Relaxed structures: P-6m2 MoP(10-11) on C2/m Ga2O3(100)

5 cells of MoP(10-11) on 4 of Ga2O3(100), with [01-1-1] along [011]; the film is strained by +2.5% and +0.7% in the plane and −0.7% along its normal. The learned potential PET-MAD placed the film on the substrate, for up to three pairs of terminations. DFT then relaxed up to 6 Å on each side of the interface, with the rest of the substrate held and the rest of the film rigid, and the same atoms of each slab alone.

The interface (64 Ga, 30 Mo, 96 O and 30 P atoms), relaxed in r2SCAN+rVV10:
220
Lattice="3.0397 5.807 0 -9.119 5.807 0 0 0 48" pbc="T T F"
O -1.522 1.219 6.584
O -4.56 4.522 6.602
O -1.52 4.522 6.602
O 1.52 4.522 6.602
O -7.601 7.026 6.584
O -4.562 7.026 6.584
O -1.522 7.026 6.584
O -4.56 10.329 6.602
Ga -6.081 5.777 6.861
Ga -3.042 5.777 6.861
Ga -0.002 5.777 6.861
Ga -6.081 11.584 6.861
Ga -1.52 2.866 7.461
Ga -7.6 8.673 7.461
Ga -4.56 8.673 7.461
Ga -1.52 8.673 7.461
O -3.04 2.854 8.523
O -0.001 2.854 8.523
O -6.08 8.661 8.523
O -3.04 8.661 8.523
O -6.079 5.8 8.752
O -3.04 5.8 8.752
O 0 5.8 8.752
O -6.079 11.607 8.752
Ga -7.599 5.769 9.766
Ga -4.559 5.769 9.766
Ga -1.52 5.769 9.766
Ga 1.52 5.769 9.766
Ga -3.042 2.958 10.472
Ga -0.002 2.958 10.472
Ga -6.081 8.765 10.472
Ga -3.042 8.765 10.472
O -4.561 4.153 10.607
O -1.522 4.153 10.607
O 1.518 4.153 10.607
O -4.561 9.96 10.607
O -1.521 1.573 10.677
O -7.6 7.38 10.677
O -4.561 7.38 10.677
O -1.521 7.38 10.677
O -3.04 2.749 12.495
O 0 2.749 12.495
O -6.079 8.556 12.495
O -3.04 8.556 12.495
O 0 0.141 12.583
O -6.079 5.948 12.583
O -3.04 5.948 12.583
O 0 5.948 12.583
Ga -1.52 1.353 12.664
Ga -7.599 7.16 12.664
Ga -4.559 7.16 12.664
Ga -1.52 7.16 12.664
Ga -6.079 4.341 13.471
Ga -3.04 4.341 13.471
Ga 0 4.341 13.471
Ga -6.079 10.148 13.471
O -4.559 4.299 14.51
O -1.52 4.299 14.51
O 1.52 4.299 14.51
O -4.559 10.106 14.51
O -1.52 1.485 14.594
O -7.599 7.292 14.594
O -4.559 7.292 14.594
O -1.52 7.292 14.594
Ga 0 1.442 15.633
Ga -6.079 7.249 15.633
Ga -3.04 7.249 15.633
Ga 0 7.249 15.633
Ga -4.559 4.431 16.44
Ga -1.52 4.431 16.44
Ga 1.52 4.431 16.44
Ga -4.559 10.237 16.44
O -6.079 5.643 16.52
O -3.04 5.643 16.52
O 0 5.643 16.52
O -6.079 11.45 16.52
O -3.04 3.035 16.608
O 0 3.035 16.608
O -6.079 8.842 16.608
O -3.04 8.842 16.608
O -4.559 4.206 18.437
O -1.52 4.206 18.437
O 1.52 4.206 18.437
O -4.559 10.013 18.437
O -1.52 1.599 18.525
O -7.599 7.405 18.525
O -4.559 7.405 18.525
O -1.52 7.405 18.525
Ga -3.04 2.811 18.605
Ga 0 2.811 18.605
Ga -6.079 8.618 18.605
Ga -3.04 8.618 18.605
Ga -7.599 5.799 19.413
Ga -4.559 5.799 19.413
Ga -1.52 5.799 19.413
Ga 1.52 5.799 19.413
O -3.04 2.942 20.535
O 0 2.942 20.535
O -6.079 5.756 20.451
O -3.04 5.756 20.451
O 0 5.756 20.451
O -6.079 8.749 20.535
O -3.04 8.749 20.535
O -6.079 11.563 20.451
Ga -1.52 2.9 21.574
Ga -7.599 8.707 21.574
Ga -4.559 8.707 21.574
Ga -1.52 8.707 21.574
Ga 0 0.081 22.382
Ga -6.079 5.888 22.382
Ga -3.04 5.888 22.382
Ga 0 5.888 22.382
O -1.52 1.293 22.462
O -4.559 4.492 22.55
O -1.52 4.492 22.55
O 1.52 4.492 22.55
O -7.599 7.1 22.462
O -4.559 7.1 22.462
O -1.52 7.1 22.462
O -4.559 10.299 22.55
O -3.032 3.067 24.445
O -6.08 5.669 24.37
O -3.047 5.663 24.372
O 0 5.659 24.376
O -6.082 11.49 24.394
O -0.011 3.051 24.481
Ga -4.55 4.267 24.543
Ga 1.5 4.266 24.535
O -6.09 8.879 24.457
O -3.042 8.879 24.457
Ga -4.564 10.082 24.517
Ga -1.522 4.268 24.564
Ga -6.098 7.266 25.319
Ga -3.074 7.265 25.316
Ga 0.027 7.266 25.312
Ga 0.014 1.456 25.401
O -1.522 7.21 26.287
O -1.532 1.473 26.399
O -4.592 7.203 26.363
O -7.563 7.277 26.421
O -4.553 10.209 26.426
O -4.523 4.396 26.485
O -1.547 4.382 26.526
O 1.464 4.387 26.465
Ga -6.094 10.174 27.416
Ga -6.079 4.381 27.455
Ga -3.049 4.349 27.595
Ga -0.02 4.409 27.555
O 0.012 0.182 28.248
Ga -1.562 7.3 28.166
O -3.067 8.515 28.207
Ga -1.462 1.419 28.343
Ga -4.571 7.317 28.29
Ga -7.593 7.242 28.381
O -3.103 2.713 28.475
O 0.03 2.8 28.481
O -6.032 5.914 28.549
O -3.045 5.994 28.501
O -0.088 6.026 28.46
O -6.054 8.632 28.472
Mo 0.182 7.259 30.631
Mo 0.277 2.559 30.755
Mo -5.861 4.927 30.762
Mo -2.771 6.064 30.781
Mo -5.89 9.529 30.753
P -1.892 3.772 30.928
P 1.147 4.9 30.923
P -8.024 6.051 30.893
P -1.991 8.432 30.893
P -4.908 7.202 30.976
Mo -3.692 3.779 32.689
Mo -0.63 4.973 32.699
Mo 2.407 6.113 32.696
Mo -6.753 7.288 32.712
Mo -3.667 8.449 32.722
P 0.22 7.295 33.026
P 0.213 2.651 33.101
P -5.875 4.981 33.083
P -2.821 6.113 33.123
P -5.859 9.587 33.087
Mo -1.516 2.601 34.796
Mo 1.533 3.768 34.814
Mo -7.594 4.928 34.806
Mo -4.553 6.083 34.808
Mo -1.492 7.257 34.803
P -3.681 3.757 35.126
P -0.638 4.923 35.132
P 2.395 6.082 35.126
P -6.725 7.242 35.131
P -3.677 8.403 35.144
Mo 0.673 1.408 36.875
Mo -5.406 3.731 36.875
Mo -2.366 4.892 36.875
Mo 0.673 6.053 36.875
Mo -5.406 8.376 36.875
P -1.499 2.565 37.231
P 1.541 3.726 37.231
P -7.578 4.887 37.231
P -4.539 6.049 37.231
P -1.499 7.21 37.231
Mo -3.233 2.556 38.949
Mo -0.194 3.717 38.949
Mo -6.273 6.04 38.949
Mo -3.233 7.201 38.949
Mo -6.273 10.685 38.949
P 0.665 1.418 39.306
P -5.415 3.741 39.306
P -2.375 4.902 39.306
P 0.665 6.064 39.306
P -5.414 8.387 39.306
Mo -1.082 1.446 40.923
Mo -4.122 4.931 40.923
Mo -1.082 6.092 40.923
Mo -7.162 8.415 40.923
Mo -4.122 9.576 40.923
P -3.248 2.568 41.418
P -0.208 3.73 41.418
P -6.287 6.053 41.418
P -3.248 7.214 41.418
P -6.287 10.698 41.418

The strained slab of P-6m2 MoP(10-11) alone (30 Mo and 30 P atoms), relaxed in r2SCAN+rVV10:
60
Lattice="3.0397 5.807 0 -9.119 5.807 0 0 0 24" pbc="T T F"
Mo 0.213 2.648 6.692
P -1.961 3.796 6.674
Mo -5.866 4.971 6.692
P 1.078 4.958 6.674
P -8.041 6.119 6.675
Mo -2.826 6.132 6.692
P -5.001 7.28 6.675
Mo 0.213 7.293 6.692
P -1.961 8.442 6.674
Mo -5.866 9.616 6.692
Mo -3.715 3.84 8.595
Mo -0.675 5.001 8.595
Mo 2.365 6.163 8.595
Mo -6.754 7.324 8.595
Mo -3.715 8.486 8.595
P 0.193 2.669 8.974
P -5.886 4.992 8.974
P -2.846 6.153 8.974
P 0.193 7.314 8.974
P -5.886 9.637 8.974
Mo -1.54 2.659 10.689
Mo 1.5 3.82 10.689
Mo -7.619 4.981 10.689
Mo -4.579 6.143 10.689
Mo -1.539 7.304 10.689
P -3.71 3.814 11.012
P -0.671 4.975 11.012
P 2.369 6.137 11.012
P -6.75 7.298 11.012
P -3.71 8.46 11.012
Mo 0.643 1.468 12.758
Mo -5.436 3.791 12.758
Mo -2.397 4.952 12.758
Mo 0.643 6.114 12.758
Mo -5.436 8.437 12.758
P -1.529 2.625 13.114
P 1.51 3.786 13.114
P -7.609 4.948 13.114
P -4.569 6.109 13.114
P -1.529 7.271 13.114
Mo -3.263 2.616 14.832
Mo -0.224 3.777 14.832
Mo -6.303 6.1 14.832
Mo -3.263 7.262 14.832
Mo -6.303 10.746 14.832
P 0.634 1.479 15.188
P -5.445 3.802 15.188
P -2.405 4.963 15.188
P 0.634 6.124 15.188
P -5.445 8.447 15.188
Mo -1.113 1.507 16.806
Mo -4.152 4.991 16.806
Mo -1.113 6.152 16.806
Mo -7.192 8.475 16.806
Mo -4.152 9.636 16.806
P -3.278 2.629 17.301
P -0.238 3.79 17.301
P -6.318 6.113 17.301
P -3.278 7.274 17.301
P -6.318 10.759 17.301
